Relaxed surfaces of PtPd2Sn3 (P63/mcm)

Miller indices refer to the conventional cell with roughly a = 7.1 Å, c = 5.5 Å. A slab's termination, or an adsorbate's site, needn't be the most stable one. Unless it was free, the lattice is the bulk crystal's, which may come from another functional.

A (10-10) slab with C added as an adsorbate (1 C, 8 Pd, 4 Pt and 12 Sn atoms), relaxed in RPBE with the first 16 atoms held:
25
Lattice="5.5966 0 0 0 7.2607 0 0 0 24.7624" pbc="T T F"
Sn 1.399 1.289 5.898
Sn 4.197 5.971 5.898
Pd 0 3.63 6.003
Pd 2.798 3.63 6.003
Pt 0 0 7.931
Pt 2.798 0 7.931
Sn 4.197 2.426 7.994
Sn 1.399 4.835 7.994
Sn 1.399 1.192 10.053
Pd 0 3.63 10.102
Pd 2.798 3.63 10.102
Sn 4.197 6.069 10.053
Pd 0 0 12.161
Pd 2.798 0 12.161
Sn 4.197 2.439 12.21
Sn 1.399 4.822 12.21
Sn 1.4 1.262 14.227
Sn 4.198 6.058 14.219
Pt 2.818 3.626 14.314
Pt 5.576 3.626 14.314
Pd 0.021 0.068 16.25
Pd 2.776 0.066 16.25
Sn 1.398 4.913 16.352
C 4.196 1.287 16.676
Sn 4.197 3.458 16.903

A (10-10) slab with C added as an adsorbate (1 C, 8 Pd, 4 Pt and 12 Sn atoms), relaxed in RPBE with the first 16 atoms held:
25
Lattice="5.5966 0 0 0 7.2607 0 0 0 24.7624" pbc="T T F"
Sn 1.399 1.289 5.898
Sn 4.197 5.971 5.898
Pd 0 3.63 6.003
Pd 2.798 3.63 6.003
Pt 0 0 7.931
Pt 2.798 0 7.931
Sn 4.197 2.426 7.994
Sn 1.399 4.835 7.994
Sn 1.399 1.192 10.053
Pd 0 3.63 10.102
Pd 2.798 3.63 10.102
Sn 4.197 6.069 10.053
Pd 0 0 12.161
Pd 2.798 0 12.161
Sn 4.197 2.439 12.21
Sn 1.399 4.822 12.21
Sn 4.206 5.978 14.139
Pt 2.805 3.523 14.194
Sn 1.276 1.212 14.339
Pt 0.022 3.689 14.997
C 3.844 3.315 15.955
Pd 0.222 6.697 16.138
Pd 2.963 7.228 16.141
Sn 2.088 4.676 16.752
Sn 4.869 1.736 17.171

A (10-10) slab (8 Pd, 4 Pt and 12 Sn atoms), relaxed in RPBE with the first 16 atoms held:
24
Lattice="5.5966 0 0 0 7.2607 0 0 0 24.7624" pbc="T T F"
Sn 1.399 1.289 5.898
Sn 4.197 5.971 5.898
Pd 0 3.63 6.003
Pd 2.798 3.63 6.003
Pt 0 0 7.931
Pt 2.798 0 7.931
Sn 4.197 2.426 7.994
Sn 1.399 4.835 7.994
Sn 1.399 1.192 10.053
Pd 0 3.63 10.102
Pd 2.798 3.63 10.102
Sn 4.197 6.069 10.053
Pd 0 0 12.161
Pd 2.798 0 12.161
Sn 4.197 2.439 12.21
Sn 1.399 4.822 12.21
Sn 1.399 1.213 14.259
Pt 2.799 3.638 14.328
Pt 5.596 3.638 14.328
Sn 4.197 6.065 14.267
Pd 0 0.016 16.256
Pd 2.798 0.016 16.256
Sn 1.399 4.944 16.342
Sn 4.197 2.348 16.351

A (10-10) slab with CH3 added as an adsorbate (1 C, 3 H, 8 Pd, 4 Pt and 12 Sn atoms), relaxed in RPBE with the first 16 atoms held:
28
Lattice="5.5966 0 0 0 7.2607 0 0 0 24.7624" pbc="T T F"
Sn 1.399 1.289 5.898
Sn 4.197 5.971 5.898
Pd 0 3.63 6.003
Pd 2.798 3.63 6.003
Pt 0 0 7.931
Pt 2.798 0 7.931
Sn 4.197 2.426 7.994
Sn 1.399 4.835 7.994
Sn 1.399 1.192 10.053
Pd 0 3.63 10.102
Pd 2.798 3.63 10.102
Sn 4.197 6.069 10.053
Pd 0 0 12.161
Pd 2.798 0 12.161
Sn 4.197 2.439 12.21
Sn 1.399 4.822 12.21
Sn 1.399 1.233 14.231
Sn 4.197 6.04 14.236
Pt 0.003 3.64 14.351
Pt 2.795 3.639 14.351
Pd 0.005 7.239 16.193
Pd 2.793 7.24 16.194
Sn 4.198 2.282 16.286
Sn 1.4 4.916 16.381
H 1.399 2.942 18.385
C 1.402 4.037 18.427
H 2.3 4.394 18.948
H 0.509 4.398 18.952

A (10-10) slab with CH3 added as an adsorbate (1 C, 3 H, 8 Pd, 4 Pt and 12 Sn atoms), relaxed in RPBE with the first 16 atoms held:
28
Lattice="5.5966 0 0 0 7.2607 0 0 0 24.7624" pbc="T T F"
Sn 1.399 1.289 5.898
Sn 4.197 5.971 5.898
Pd 0 3.63 6.003
Pd 2.798 3.63 6.003
Pt 0 0 7.931
Pt 2.798 0 7.931
Sn 4.197 2.426 7.994
Sn 1.399 4.835 7.994
Sn 1.399 1.192 10.053
Pd 0 3.63 10.102
Pd 2.798 3.63 10.102
Sn 4.197 6.069 10.053
Pd 0 0 12.161
Pd 2.798 0 12.161
Sn 4.197 2.439 12.21
Sn 1.399 4.822 12.21
Sn 1.399 1.155 14.336
Pt 0 3.622 14.299
Pt 2.798 3.622 14.299
Sn 4.197 6.058 14.273
Sn 4.197 2.381 16.333
Sn 1.399 4.883 16.31
Pd 2.827 7.229 16.384
Pd 5.568 7.229 16.384
C 4.197 6.631 18.173
H 4.197 5.544 18.301
H 3.318 7.071 18.677
H 5.077 7.071 18.677
